Relaxed structures from a DFT study of an O vacancy near the interface of amorphous HfO2 on monolayer MoS2

They can include metastable forms and reference structures, such as a clean host or a free molecule. Learned potentials proposed many of the starting structures, and made any amorphous part.

A periodic cell (H8Hf46Mo16O95S32, charge +1, net moment 1 μB), relaxed in HSE06+D3(BJ):
197
Lattice="12.6898 0 0 0 10.9897 0 0 0 19.6023" pbc="T T T"
S 7.661 1.417 1.534
S 9.274 4.148 1.547
S 6.075 4.156 1.546
S 1.339 6.905 1.537
S 7.663 6.909 1.522
S 10.857 6.895 1.513
S 2.926 9.674 1.545
S 9.264 9.682 1.537
S 12.456 9.672 1.517
S 1.331 1.415 1.561
S 4.485 1.42 1.558
S 10.858 1.427 1.567
S 12.445 4.149 1.551
S 2.909 4.155 1.575
S 4.481 6.927 1.57
S 6.074 9.672 1.558
Mo 10.867 8.736 3.037
Mo 2.909 0.502 3.102
Mo 6.082 0.506 3.089
Mo 9.251 0.511 3.075
Mo 12.438 0.49 3.091
Mo 1.328 3.241 3.11
Mo 4.501 3.247 3.099
Mo 7.671 3.25 3.07
Mo 10.854 3.257 3.101
Mo 2.914 5.994 3.095
Mo 6.086 5.997 3.074
Mo 9.256 5.997 3.054
Mo 12.441 5.993 3.07
Mo 1.338 8.739 3.066
Mo 7.666 8.739 3.058
Mo 4.501 8.752 3.095
S 1.313 1.4 4.633
S 4.5 1.415 4.637
S 7.665 1.426 4.616
S 10.827 1.41 4.629
S 2.924 4.167 4.644
S 6.097 4.172 4.614
S 9.25 4.18 4.614
S 12.435 4.184 4.63
S 1.33 6.914 4.616
S 4.51 6.912 4.622
S 7.678 6.918 4.594
S 10.836 6.913 4.577
S 9.271 9.629 4.554
S 12.442 9.629 4.587
S 2.907 9.65 4.627
S 6.099 9.658 4.627
H 9.066 10.158 6.613
H 11.333 7.469 6.885
H 8.923 3.397 7.137
O 2.508 2.058 7.258
H 6.273 5.345 7.317
O 12.179 7.552 7.333
O 11.863 10.713 7.292
O 9.114 10.802 7.327
O 12.016 2.62 7.399
O 6.735 6.19 7.434
Hf 10.691 1.237 7.549
O 1.579 4.781 7.633
O 3.641 6.602 7.642
O 5.322 3.857 7.822
O 4.311 9.795 7.834
O 8.875 2.814 7.909
O 1.912 9.802 7.947
Hf 3.111 0.522 8.322
O 5.233 1.06 8.259
Hf 3.577 4.72 8.289
O 10.95 5.113 8.329
Hf 1.034 2.871 8.355
Hf 12.667 9.322 8.38
O 7.575 8.897 8.531
Hf 6.589 2.587 8.649
Hf 0.085 5.856 8.565
Hf 3.244 8.219 8.611
Hf 5.993 10.153 8.85
O 1.294 7.534 9.056
Hf 7.113 6.915 9.17
O 1.036 1.124 9.298
Hf 9.11 10.054 9.344
O 7.532 0.591 9.353
O 10.728 8.859 9.38
O 10.392 0.727 9.468
O 9.042 6.549 9.494
O 5.297 8.033 9.524
O 2.92 3.227 9.608
O 7.478 4.449 9.57
Hf 9.6 4.515 9.607
O 0.487 4.278 9.873
O 3.728 5.531 10.176
O 3.164 0.19 10.325
O 0.44 9.732 10.337
O 5.929 2.552 10.51
O 12.208 6.599 10.453
O 11.045 3.262 10.589
O 3.078 8.306 10.735
O 5.76 10.518 10.765
Hf 10.24 7.445 10.949
O 8.491 2.587 11.014
O 8.598 8.853 10.983
O 6.487 6.223 11.091
Hf 1.17 0.538 11.186
Hf 0.891 7.987 11.169
Hf 10.303 1.639 11.3
Hf 4.618 6.979 11.297
Hf 7.016 1.065 11.423
O 10.263 5.42 11.357
Hf 2.974 3.986 11.483
Hf 6.844 4.16 11.58
Hf 12.197 4.725 11.649
Hf 4.027 10.179 11.861
O 1.516 5.383 11.968
O 1.818 2.291 12.109
O 11.664 8.295 12.147
O 12.034 0.793 12.161
O 4.902 4.219 12.306
O 5.221 8.584 12.52
O 2.062 10.229 12.474
Hf 8.226 9.229 12.919
O 4.649 0.629 12.98
O 8.22 4.66 13.035
O 9.286 7.377 13.014
O 1.533 7.869 13.02
O 6.847 2.446 13.055
O 3.754 6.52 13.107
O 7.238 10.915 13.143
O 9.78 1.663 13.258
O 12.312 3.581 13.348
O 9.95 9.861 13.468
O 12.194 6.145 13.631
O 2.806 4.014 13.702
Hf 1.804 6.064 13.98
Hf 11.195 0.363 14.104
Hf 1.33 2.592 14.14
Hf 11.08 7.931 14.066
O 6.033 5.928 14.18
Hf 8.547 2.998 14.282
Hf 8.066 6.248 14.421
Hf 4.989 7.694 14.358
O 7.164 8.271 14.446
Hf 1.604 9.442 14.378
Hf 5.934 0.884 14.456
Hf 4.664 4.439 14.459
O 12.255 9.597 14.522
O 1.713 0.528 14.655
O 3.559 9.092 14.833
O 4.799 2.458 15.145
O 10.009 6.146 15.141
Hf 11.582 4.767 15.162
O 12.455 1.754 15.325
O 0.953 4.555 15.309
O 10.207 3.253 15.426
O 3.487 5.875 15.444
O 1.348 7.528 15.359
O 7.542 1.771 15.54
O 7.816 4.505 15.516
O 5.727 10.283 15.646
O 10.204 0.522 15.778
O 9.96 8.684 15.842
O 2.267 2.578 16.1
O 11.995 6.531 16.407
O 5.226 7.789 16.386
O 7.851 6.912 16.492
O 5.29 4.491 16.582
Hf 7.053 8.876 16.632
O 1.644 9.663 16.625
Hf 1.284 0.708 16.702
Hf 3.882 9.499 16.847
Hf 11.235 2.069 17.017
Hf 4.234 2.431 17.105
O 11.842 4.064 17.134
Hf 10.182 7.099 17.105
O 8.087 10.506 17.127
Hf 0.828 7.716 17.235
O 3.335 0.516 17.297
Hf 1.23 3.968 17.283
Hf 7.211 5.046 17.343
Hf 10.272 10.174 17.319
O 12.079 0.114 17.384
Hf 3.807 5.986 17.44
Hf 7.754 1.527 17.513
O 1.641 5.91 17.821
O 3.049 7.907 17.798
O 5.806 1.543 17.917
O 11.615 8.451 17.913
O 0.546 2.197 17.992
O 3.252 3.989 18.025
O 7.836 3.409 18.137
O 5.627 9.477 18.141
O 9.755 1.242 18.164
O 9.179 5.64 18.222
O 8.974 8.51 18.236
O 5.664 6.034 18.518
H 5.796 10.365 18.483
H 9.555 4.872 18.658
H 5.819 6.721 19.169
H 8.883 8.395 19.184

A periodic cell (H8Hf46Mo16O95S32), relaxed in HSE06+D3(BJ):
197
Lattice="12.6898 0 0 0 10.9897 0 0 0 19.6023" pbc="T T T"
S 7.644 1.387 1.539
S 6.056 4.129 1.548
S 9.255 4.121 1.548
S 1.321 6.875 1.541
S 7.645 6.883 1.53
S 10.838 6.868 1.519
S 2.908 9.642 1.549
S 12.435 9.64 1.521
S 1.314 1.384 1.561
S 4.469 1.39 1.561
S 10.839 1.395 1.567
S 2.891 4.126 1.577
S 12.427 4.121 1.552
S 4.463 6.895 1.573
S 6.058 9.639 1.565
S 9.244 9.651 1.55
Mo 10.848 8.707 3.046
Mo 2.892 0.472 3.104
Mo 6.064 0.476 3.093
Mo 9.233 0.482 3.082
Mo 12.42 0.46 3.091
Mo 1.31 3.211 3.111
Mo 4.484 3.217 3.101
Mo 7.653 3.221 3.072
Mo 10.837 3.227 3.1
Mo 2.896 5.964 3.099
Mo 6.068 5.967 3.079
Mo 9.238 5.968 3.058
Mo 12.422 5.963 3.073
Mo 1.319 8.71 3.069
Mo 4.482 8.721 3.1
Mo 7.649 8.71 3.071
S 1.294 1.369 4.634
S 4.482 1.386 4.64
S 7.647 1.398 4.621
S 10.813 1.381 4.627
S 2.906 4.135 4.645
S 6.079 4.142 4.618
S 9.234 4.149 4.615
S 12.417 4.153 4.631
S 1.31 6.884 4.621
S 4.491 6.881 4.628
S 7.66 6.884 4.604
S 10.819 6.882 4.583
S 2.888 9.621 4.631
S 6.078 9.629 4.634
S 9.254 9.604 4.57
S 12.425 9.601 4.592
H 9.076 10.101 6.709
H 11.253 7.446 6.962
H 9.007 3.402 7.147
O 2.477 2.037 7.223
O 12.036 2.58 7.346
O 11.87 10.676 7.266
H 6.276 5.407 7.417
O 12.126 7.533 7.353
O 9.125 10.803 7.361
O 6.712 6.269 7.513
Hf 10.698 1.201 7.565
O 1.578 4.771 7.611
O 3.619 6.621 7.637
O 5.314 3.886 7.803
O 4.292 9.804 7.824
O 8.94 2.817 7.915
O 1.888 9.793 7.955
Hf 3.08 0.52 8.315
O 5.172 1.088 8.255
Hf 1.024 2.862 8.329
Hf 3.578 4.734 8.283
O 10.978 5.046 8.327
Hf 12.631 9.303 8.403
O 7.548 8.97 8.522
Hf 0.083 5.836 8.557
Hf 3.23 8.232 8.619
Hf 6.575 2.593 8.661
Hf 5.967 10.211 8.847
O 1.275 7.53 9.047
Hf 7.167 7.025 9.22
O 7.505 0.661 9.267
O 1.039 1.125 9.296
O 10.709 8.872 9.419
O 10.451 0.714 9.472
O 9.076 6.474 9.45
Hf 9.076 10.102 9.45
O 2.938 3.221 9.586
O 7.482 4.401 9.561
Hf 9.603 4.439 9.605
O 5.28 8.074 9.553
O 0.521 4.262 9.868
O 3.708 5.54 10.171
O 3.159 0.185 10.319
O 12.205 6.561 10.442
O 0.442 9.72 10.351
O 5.95 2.544 10.517
O 11.075 3.208 10.578
O 3.053 8.293 10.741
O 5.78 10.568 10.775
Hf 10.23 7.392 10.927
O 8.516 8.652 10.897
O 8.537 2.635 11.026
O 6.486 6.226 11.071
Hf 1.164 0.528 11.186
Hf 0.882 7.959 11.167
Hf 10.291 1.58 11.321
Hf 4.614 6.979 11.286
Hf 7.123 1.052 11.413
O 10.266 5.371 11.361
Hf 2.962 3.987 11.462
Hf 6.847 4.153 11.558
Hf 12.194 4.683 11.623
Hf 4.034 10.196 11.853
O 1.512 5.396 11.96
O 1.806 2.297 12.097
O 11.662 8.265 12.126
O 12.046 0.781 12.189
O 4.895 4.238 12.292
O 5.216 8.599 12.488
O 2.067 10.236 12.476
Hf 8.258 9.297 12.794
O 6.861 2.443 13.047
O 8.203 4.684 13.032
O 9.291 7.398 12.992
O 1.532 7.875 13.02
O 4.551 0.612 13.056
O 3.769 6.533 13.126
O 7.183 10.911 13.152
O 9.784 1.669 13.286
O 12.318 3.588 13.354
O 9.973 9.858 13.456
O 2.799 4.024 13.685
O 12.207 6.158 13.652
Hf 1.796 6.07 13.976
Hf 11.072 7.945 14.042
Hf 11.2 0.364 14.116
Hf 1.331 2.599 14.132
O 6.038 5.961 14.191
Hf 8.546 3.023 14.275
Hf 5.023 7.741 14.33
Hf 5.92 0.908 14.43
Hf 4.656 4.476 14.441
Hf 8.074 6.291 14.396
O 7.185 8.32 14.395
Hf 1.61 9.449 14.371
O 12.263 9.597 14.521
O 1.709 0.534 14.657
O 3.563 9.096 14.831
O 4.808 2.507 15.135
O 10.019 6.182 15.132
Hf 11.585 4.785 15.165
O 12.46 1.764 15.332
O 0.953 4.559 15.311
O 10.208 3.274 15.433
O 1.352 7.535 15.361
O 7.542 1.8 15.538
O 7.835 4.543 15.51
O 3.457 5.849 15.46
O 5.727 10.312 15.643
O 10.207 0.536 15.791
O 9.973 8.715 15.851
O 2.275 2.588 16.096
O 12.005 6.522 16.438
O 5.247 7.816 16.361
O 7.863 6.953 16.476
O 5.301 4.521 16.588
Hf 7.067 8.915 16.579
O 1.655 9.674 16.629
Hf 1.293 0.718 16.701
Hf 3.896 9.509 16.836
Hf 11.242 2.084 17.018
Hf 4.245 2.45 17.091
O 11.851 4.07 17.143
Hf 10.195 7.124 17.1
O 8.094 10.528 17.148
Hf 0.841 7.721 17.235
O 3.349 0.53 17.288
Hf 1.238 3.978 17.279
Hf 7.217 5.08 17.324
Hf 10.281 10.19 17.328
O 12.087 0.131 17.396
Hf 3.814 5.987 17.437
Hf 7.761 1.557 17.502
O 1.651 5.916 17.837
O 3.068 7.914 17.792
O 5.813 1.567 17.915
O 11.64 8.469 17.912
O 0.565 2.209 17.997
O 3.263 3.994 18.03
O 7.83 3.441 18.131
O 5.648 9.481 18.127
O 9.759 1.277 18.17
O 9.187 5.665 18.215
O 9.014 8.53 18.252
O 5.676 6.081 18.515
H 5.822 10.366 18.472
H 9.561 4.882 18.624
H 5.838 6.84 19.079
H 8.925 8.415 19.199

A periodic cell (H8Hf46Mo16O96S32), relaxed in r2SCAN+rVV10:
198
Lattice="12.6898 0 0 0 10.9897 0 0 0 19.6023" pbc="T T T"
S 11.037 7.018 1.449
S 12.652 9.794 1.437
S 1.537 1.561 1.493
S 4.684 1.567 1.528
S 7.838 1.558 1.495
S 11.042 1.563 1.485
S 3.116 4.308 1.548
S 6.264 4.299 1.525
S 9.453 4.273 1.503
S 12.637 4.285 1.491
S 1.539 7.035 1.493
S 7.838 7.04 1.493
S 3.13 9.81 1.502
S 6.267 9.814 1.532
S 9.448 9.821 1.469
S 4.673 7.073 1.559
Mo 9.448 0.647 3.033
Mo 12.625 0.625 3.022
Mo 9.444 6.126 3.026
Mo 12.626 6.127 3.032
Mo 1.529 8.876 3.027
Mo 7.864 8.879 3.043
Mo 11.053 8.87 2.981
Mo 3.099 0.644 3.073
Mo 6.274 0.646 3.084
Mo 1.518 3.382 3.075
Mo 4.694 3.388 3.098
Mo 7.862 3.384 3.06
Mo 11.048 3.379 3.062
Mo 3.105 6.137 3.096
Mo 6.275 6.137 3.077
Mo 4.694 8.896 3.094
S 11.024 7.054 4.55
S 9.479 9.776 4.545
S 12.624 9.767 4.542
S 1.481 1.536 4.599
S 11.034 1.526 4.601
S 4.682 1.551 4.648
S 7.875 1.556 4.622
S 6.294 4.308 4.635
S 9.457 4.307 4.611
S 12.618 4.316 4.616
S 1.501 7.058 4.616
S 4.7 7.059 4.649
S 7.881 7.054 4.606
S 3.083 9.799 4.627
S 6.301 9.797 4.641
S 3.104 4.299 4.659
H 9.412 10.347 6.675
H 11.244 7.254 7.037
O 12.219 2.619 7.247
H 8.984 3.27 7.184
O 12.162 10.473 7.242
O 2.43 1.748 7.269
H 6.344 5.389 7.358
O 12.144 7.319 7.38
O 6.71 6.269 7.534
O 3.671 6.548 7.5
O 9.48 10.916 7.453
O 1.634 4.665 7.632
O 5.341 3.784 7.739
O 4.422 9.593 7.755
Hf 11.259 1.044 7.864
O 2.002 9.614 8.015
O 5.254 0.956 8.146
O 8.783 2.906 8.059
Hf 3.276 0.299 8.213
Hf 3.644 4.71 8.228
Hf 1.146 2.766 8.38
O 11.028 4.853 8.412
Hf 0.049 9.053 8.434
O 7.646 8.896 8.451
Hf 6.617 2.545 8.633
Hf 0.105 5.677 8.588
Hf 3.323 8.061 8.648
Hf 6.06 10.08 8.81
O 1.341 7.355 9.065
O 7.508 0.586 9.248
O 0.356 1.176 9.343
Hf 7.204 6.926 9.285
O 9.138 6.389 9.405
O 10.735 8.782 9.385
Hf 9.14 10.035 9.419
O 3.004 3.151 9.53
O 10.494 0.608 9.639
Hf 9.541 4.354 9.631
O 7.377 4.489 9.611
O 5.321 7.984 9.592
O 0.685 4.182 10.02
O 3.638 5.596 10.073
O 2.971 0.205 10.195
O 0.468 9.588 10.349
O 12.153 6.489 10.414
O 5.911 2.503 10.474
O 11.071 3.18 10.619
O 5.674 10.56 10.697
O 3.053 8.247 10.786
O 8.451 8.512 10.849
Hf 10.204 7.324 10.939
O 8.491 2.637 10.984
Hf 1.004 0.483 11.146
O 6.504 6.24 11.189
Hf 0.889 7.809 11.209
Hf 7.023 1.011 11.402
Hf 10.236 1.573 11.39
Hf 2.748 4.003 11.358
O 10.209 5.325 11.429
Hf 4.596 6.869 11.379
O 8.805 10.905 11.352
Hf 6.756 4.139 11.562
Hf 12.126 4.659 11.667
Hf 3.924 10.161 11.757
O 1.698 2.277 12.038
O 1.452 5.551 11.951
O 11.635 8.204 12.14
O 4.766 4.368 12.184
O 11.986 0.73 12.266
O 5.142 8.61 12.458
O 1.997 10.27 12.468
Hf 8.239 9.287 12.758
O 4.471 0.566 12.989
O 6.773 2.408 13.011
O 8.118 4.652 13.036
O 9.245 7.381 13.002
O 1.485 7.898 13.066
O 3.715 6.561 13.241
O 7.05 10.842 13.159
O 9.733 1.665 13.354
O 12.245 3.557 13.371
O 9.93 9.807 13.532
O 2.69 4.024 13.608
O 12.152 6.128 13.667
Hf 1.722 6.073 14.025
Hf 1.268 2.575 14.125
Hf 11.017 7.921 14.075
Hf 11.133 0.332 14.19
O 5.957 5.982 14.209
Hf 8.459 3.002 14.295
Hf 5.02 7.832 14.34
Hf 5.807 0.867 14.409
Hf 4.549 4.509 14.415
Hf 8.003 6.276 14.382
O 7.158 8.317 14.39
Hf 1.561 9.467 14.384
O 12.211 9.569 14.586
O 1.659 0.54 14.668
O 3.496 9.101 14.866
O 4.715 2.516 15.072
O 9.942 6.162 15.14
Hf 11.501 4.764 15.192
O 0.867 4.538 15.32
O 12.39 1.751 15.359
O 1.319 7.534 15.401
O 7.439 1.764 15.518
O 10.115 3.26 15.479
O 7.754 4.524 15.507
O 3.303 5.72 15.523
O 5.663 10.259 15.628
O 10.114 0.53 15.847
O 9.862 8.716 15.899
O 2.212 2.593 16.092
O 11.931 6.557 16.406
O 5.187 7.786 16.374
O 7.797 6.925 16.471
O 5.231 4.493 16.583
Hf 7.039 8.888 16.603
Hf 1.231 0.719 16.724
O 1.588 9.676 16.666
Hf 3.837 9.502 16.868
Hf 11.167 2.081 17.058
Hf 4.186 2.474 17.056
Hf 10.11 7.112 17.112
O 11.776 4.085 17.171
O 8.02 10.524 17.186
O 3.298 0.531 17.277
Hf 1.175 3.98 17.29
Hf 7.142 5.065 17.322
Hf 0.767 7.729 17.263
O 12.019 0.119 17.422
Hf 10.203 10.18 17.396
Hf 7.693 1.55 17.489
Hf 3.74 5.97 17.458
O 3.008 7.902 17.816
O 5.747 1.571 17.882
O 1.558 5.916 17.866
O 11.546 8.462 17.948
O 0.498 2.211 18.015
O 7.782 3.432 18.129
O 3.193 3.98 18.053
O 5.601 9.438 18.144
O 9.692 1.271 18.216
O 9.106 5.661 18.227
O 8.881 8.498 18.267
O 5.613 6.067 18.513
H 5.799 10.3 18.54
H 9.482 4.878 18.647
H 5.765 6.857 19.046
H 8.729 8.269 19.19

A periodic cell (H16Hf92Mo32O191S64, charge +2), relaxed in HSE06+D3(BJ):
395
Lattice="12.6898 10.9897 0 -12.6898 10.9897 0 0 0 19.6023" pbc="T T T"
S -1.739 1.557 1.514
S 1.434 1.551 1.513
S -3.33 4.274 1.524
S -0.147 4.285 1.51
S -4.937 7.031 1.505
S -1.742 7.021 1.488
S 1.442 7.04 1.52
S 7.758 7.046 1.532
S -8.109 7.053 1.547
S -9.67 9.799 1.514
S -6.517 9.809 1.536
S -3.328 9.813 1.507
S -0.132 9.8 1.496
S 3.031 9.807 1.543
S 9.358 9.809 1.52
S -8.101 12.548 1.535
S -4.935 12.54 1.524
S -1.739 12.547 1.548
S 1.433 12.537 1.55
S 7.751 12.537 1.526
S -6.508 15.282 1.549
S -3.323 15.265 1.547
S -0.151 15.269 1.542
S 6.168 15.272 1.54
S -1.746 18.012 1.508
S 1.433 18.019 1.52
S -0.146 20.779 1.488
S 3.021 4.301 1.551
S 4.589 7.072 1.577
S 6.179 9.808 1.567
S 4.584 12.542 1.56
S 3.008 15.275 1.57
Mo -0.159 0.627 3.038
Mo -3.339 6.121 3.034
Mo -0.154 6.12 3.041
Mo -4.926 8.867 3.034
Mo -1.728 8.864 3.01
Mo 9.36 11.636 3.049
Mo -1.732 19.863 3.026
Mo 1.43 19.861 3.04
Mo -1.735 3.378 3.058
Mo 1.426 3.376 3.066
Mo -6.511 6.127 3.061
Mo 3.012 6.128 3.085
Mo 6.185 6.132 3.083
Mo -8.094 8.883 3.067
Mo 1.434 8.87 3.052
Mo 4.601 8.889 3.101
Mo 7.773 8.88 3.068
Mo -9.687 11.625 3.062
Mo -6.514 11.627 3.073
Mo -3.346 11.625 3.055
Mo -0.158 11.608 3.07
Mo 3.005 11.625 3.099
Mo 6.181 11.631 3.092
Mo -8.093 14.369 3.083
Mo -4.921 14.365 3.07
Mo -1.741 14.373 3.092
Mo 1.422 14.362 3.1
Mo 4.597 14.368 3.097
Mo 7.769 14.37 3.061
Mo -3.34 17.114 3.054
Mo -0.155 17.112 3.059
Mo 3.01 17.118 3.082
S -1.756 7.039 4.549
S -3.322 9.753 4.532
S -1.741 1.542 4.584
S 1.401 1.537 4.582
S -3.326 4.3 4.591
S -0.158 4.303 4.593
S 3.01 4.291 4.621
S -4.915 7.046 4.58
S 1.418 7.04 4.598
S 4.602 7.045 4.626
S -8.084 7.053 4.605
S 7.781 7.053 4.601
S -9.69 9.79 4.593
S -6.496 9.784 4.601
S -0.157 9.756 4.566
S 2.996 9.784 4.624
S 6.202 9.797 4.633
S 9.383 9.791 4.566
S -8.106 12.533 4.613
S -4.929 12.535 4.606
S -1.77 12.518 4.61
S 1.4 12.52 4.619
S 4.596 12.54 4.638
S 7.782 12.549 4.609
S -6.501 15.285 4.61
S -3.34 15.294 4.612
S -0.161 15.303 4.621
S 3.018 15.292 4.637
S 6.197 15.296 4.609
S -1.759 18.038 4.561
S 1.425 18.043 4.599
S -0.15 20.769 4.562
H -3.625 10.194 6.639
H 9.492 10.558 6.701
H -1.273 7.513 6.835
H -1.296 18.279 6.828
H -3.257 3.127 7.187
H -3.771 14.474 7.177
H -6.426 16.323 7.162
O -0.636 2.652 7.346
O -0.459 7.613 7.339
O -0.797 10.759 7.286
O -3.541 10.856 7.331
O -10.411 12.785 7.347
O 2.523 12.997 7.272
O -0.466 18.39 7.301
O 6.767 6.135 7.353
O 11.907 10.679 7.436
O -0.651 13.664 7.403
O 9.337 11.027 7.529
Hf -1.984 12.274 7.527
H 6.333 16.298 7.506
O 3.674 17.547 7.532
O -5.881 6.139 7.648
O 3.604 6.587 7.626
O 1.58 4.734 7.653
O 1.58 15.742 7.66
O -8.323 9.659 7.755
O 4.303 9.758 7.848
O -7.448 14.819 7.803
O -10.742 9.689 7.926
O -3.839 13.846 7.909
O 5.385 14.811 7.91
O 1.914 9.794 7.984
O -1.663 5.167 8.146
O -7.494 12.021 8.124
O 9.271 13.772 8.076
Hf -9.48 11.353 8.204
Hf 11.046 12.246 8.211
Hf 3.583 15.693 8.24
Hf 3.556 4.737 8.326
O 5.238 11.979 8.341
Hf 0.015 20.164 8.323
Hf 0.998 2.873 8.419
O -5.101 9.018 8.407
Hf -0.036 9.372 8.399
Hf 3.111 11.486 8.373
Hf 1.055 13.835 8.364
Hf 0.108 5.883 8.54
O 7.565 8.803 8.531
O -1.768 16.099 8.468
Hf 3.231 8.195 8.625
Hf -6.106 13.59 8.613
Hf 3.284 19.092 8.612
Hf 0.087 16.785 8.655
Hf -6.693 10.193 8.776
Hf 6.562 13.504 8.754
Hf 5.988 10.041 8.865
O 1.311 7.532 9.098
O 1.305 18.462 9.088
Hf 7.053 6.753 9.159
Hf -5.484 7.144 9.229
O -5.229 11.661 9.23
Hf 9.131 9.886 9.295
O 1.026 12.089 9.312
O -1.978 19.685 9.327
Hf -3.006 4.548 9.433
O -3.599 6.497 9.368
O -1.988 8.907 9.393
Hf -3.583 10.117 9.368
O -2.266 11.777 9.422
O 0.124 1.378 9.53
O 5.277 7.916 9.492
O -7.391 8.036 9.546
O -5.295 15.479 9.533
O 2.824 3.215 9.617
O 7.461 11.474 9.583
O 2.972 14.172 9.575
O -3.734 17.546 9.638
Hf -3.131 15.48 9.719
O 7.696 15.013 9.755
O 0.369 4.291 9.886
O 0.54 15.211 9.941
O 10.187 11.489 9.994
O 3.555 16.609 10.054
O 3.683 5.518 10.211
O -9.766 11.208 10.185
O 0.375 20.728 10.243
O -0.517 6.616 10.412
O 0.431 9.72 10.37
O 3.127 11.169 10.39
O -6.78 13.526 10.454
O -0.452 17.575 10.542
O -1.841 3.217 10.599
O 5.822 13.529 10.602
O -7.06 10.618 10.674
O -1.662 14.247 10.651
O 3.072 19.262 10.744
O 3.086 8.335 10.766
O -4.281 8.575 10.809
O 5.625 10.278 10.761
Hf -2.488 7.418 10.908
O -6.121 6.157 10.971
O -4.218 13.671 10.972
Hf -2.426 18.419 11.029
O 6.425 6.17 11.133
O 8.685 9.064 11.126
Hf 0.842 7.964 11.188
Hf -11.686 11.532 11.163
Hf 1.114 11.529 11.21
Hf 0.901 19.043 11.192
O -2.445 5.424 11.291
Hf 4.59 6.965 11.336
O -3.857 10.954 11.285
Hf -2.437 12.587 11.317
Hf 4.647 17.811 11.289
Hf -5.646 12.029 11.37
Hf 2.916 14.946 11.432
O -2.442 16.407 11.425
Hf 2.902 3.972 11.508
Hf 6.61 11.924 11.512
Hf 10.247 12.669 11.586
Hf -5.911 15.106 11.579
Hf -0.558 4.74 11.658
Hf -8.75 10.097 11.745
O 8.255 13.197 11.713
Hf 6.848 15.141 11.65
Hf -0.512 15.681 11.722
Hf 3.913 10.102 11.909
O 1.447 5.397 11.963
O 1.747 2.267 12.088
O -1.063 8.275 12.128
O 1.796 13.254 12.126
O 4.827 15.508 12.065
O 1.511 16.249 12.075
O -0.709 11.759 12.171
O -1.042 19.314 12.207
O -0.671 0.754 12.331
O -7.857 15.121 12.32
O -7.493 8.551 12.419
O -10.774 10.1 12.367
O 2.006 10.265 12.549
O 5.129 8.542 12.6
Hf -4.474 9.283 12.747
O 4.879 11.618 12.817
O -4.375 4.649 13.014
O -3.433 7.402 12.954
O 1.513 7.877 13.04
O -8.302 11.454 13.049
O -5.891 13.355 12.998
O -4.555 15.609 13.046
O 3.692 6.441 13.108
Hf 8.266 9.239 13.08
O -5.669 10.825 13.084
O 3.693 17.61 13.069
O -3.448 18.356 13.064
O 1.434 18.757 13.05
O 7.343 11.02 13.212
O -0.47 3.558 13.323
O -2.951 12.663 13.28
O 6.393 13.888 13.446
O -0.399 14.486 13.388
O -2.789 9.833 13.513
O -0.629 17.034 13.545
O -0.539 6.129 13.645
O 9.984 9.854 13.584
O 9.928 12.641 13.554
O 2.703 3.996 13.701
O 2.976 14.849 13.707
Hf 1.71 6.05 13.991
Hf -1.687 7.956 14.048
Hf 1.932 16.99 14.01
Hf 1.224 2.569 14.123
O -6.652 5.891 14.053
Hf -1.554 11.36 14.129
O 5.966 5.893 14.184
Hf 1.357 13.555 14.18
Hf -1.603 18.811 14.151
Hf -7.699 7.667 14.289
Hf 11.303 11.253 14.269
Hf -4.217 13.946 14.299
Hf 8.501 13.951 14.259
Hf 1.598 20.35 14.349
Hf 4.576 4.421 14.449
Hf -4.638 6.261 14.373
Hf 4.898 7.629 14.42
O -5.525 8.283 14.362
Hf 1.54 9.43 14.438
Hf -6.887 11.811 14.384
Hf 4.873 15.172 14.41
Hf -4.691 17.192 14.435
O 7.096 8.249 14.505
O -0.484 9.608 14.516
O -11.203 11.45 14.599
Hf 5.912 11.823 14.586
O 1.717 11.505 14.726
O -0.43 20.418 14.688
O -9.136 9.083 14.794
O 3.504 9.076 14.879
O -2.696 6.198 15.122
O -7.956 13.436 15.098
Hf -1.135 15.702 15.096
Hf -1.192 4.748 15.219
O -2.77 17.026 15.164
O 0.872 4.517 15.312
O 4.638 13.209 15.258
O 0.968 15.507 15.271
O -0.309 1.802 15.398
O 3.422 5.892 15.443
O 1.241 7.511 15.38
O -0.259 12.72 15.359
O -2.54 14.214 15.432
O 3.591 16.773 15.379
O 1.488 18.441 15.369
O -2.605 3.295 15.53
O -4.905 4.513 15.467
O -5.237 12.698 15.503
O -4.964 15.441 15.522
O 7.508 12.701 15.558
O 5.657 10.24 15.709
O -6.999 10.28 15.66
O -2.529 11.51 15.808
O 9.829 8.624 15.886
O -2.753 8.697 15.872
O 10.177 11.458 15.872
O 2.198 2.519 16.062
O -0.754 17.688 16.131
O 2.212 13.534 16.179
O -7.465 7.763 16.314
O 5.163 7.744 16.435
O -0.744 6.438 16.515
O 7.779 6.84 16.508
O -4.864 6.9 16.453
O 5.316 15.314 16.54
Hf -5.645 8.859 16.558
O -11.048 9.621 16.61
O -7.481 15.456 16.568
Hf 7.015 8.8 16.692
O 1.58 9.642 16.662
Hf -11.45 11.654 16.701
Hf -8.807 9.461 16.815
Hf 1.224 11.689 16.765
Hf 3.82 9.47 16.91
Hf -1.515 13.077 17.029
Hf -1.51 2.025 17.089
Hf -2.547 7.104 17.117
Hf -8.504 13.385 17.069
O -0.888 15.13 17.093
Hf -2.566 18.021 17.094
O -0.893 4.004 17.187
O -4.636 10.478 17.155
O 8.034 10.451 17.153
O -9.389 11.468 17.248
Hf 4.184 13.375 17.201
Hf 0.792 18.706 17.177
Hf 1.173 3.911 17.282
Hf -5.484 5.004 17.298
Hf 0.773 7.673 17.275
Hf 1.187 14.959 17.287
Hf 10.216 10.111 17.384
Hf -2.46 10.176 17.361
O 12.058 11.029 17.403
O -0.664 11.116 17.431
O 3.265 11.467 17.415
Hf -5.551 15.981 17.355
Hf 3.787 16.96 17.357
Hf 3.742 5.94 17.452
Hf -5.002 12.479 17.477
Hf 7.732 12.469 17.552
O 1.605 5.852 17.829
O 2.978 7.869 17.828
O 1.553 16.912 17.766
O 3.061 18.853 17.769
O -1.096 8.45 17.922
O -6.94 12.532 17.9
O -1.14 19.337 17.933
O 0.52 2.134 18.014
O 3.191 3.926 18.006
O 5.792 12.496 17.975
O 0.447 13.224 18.022
O 3.213 15.013 18.021
O -7.059 9.349 18.121
O -4.899 14.354 18.133
O 7.862 14.365 18.095
O -3.555 5.631 18.204
O 5.575 9.413 18.191
O 9.713 12.137 18.244
O -2.991 12.24 18.166
O -3.582 16.592 18.238
O 8.885 8.43 18.255
O -3.734 8.492 18.264
O 5.631 16.984 18.435
O 5.588 5.963 18.539
H -3.169 4.87 18.644
H -6.861 10.167 18.587
H 5.761 10.284 18.563
H -3.219 15.827 18.691
H -6.912 6.753 19.008
H 5.722 6.62 19.226
H 8.764 8.204 19.18
H -3.879 8.318 19.195
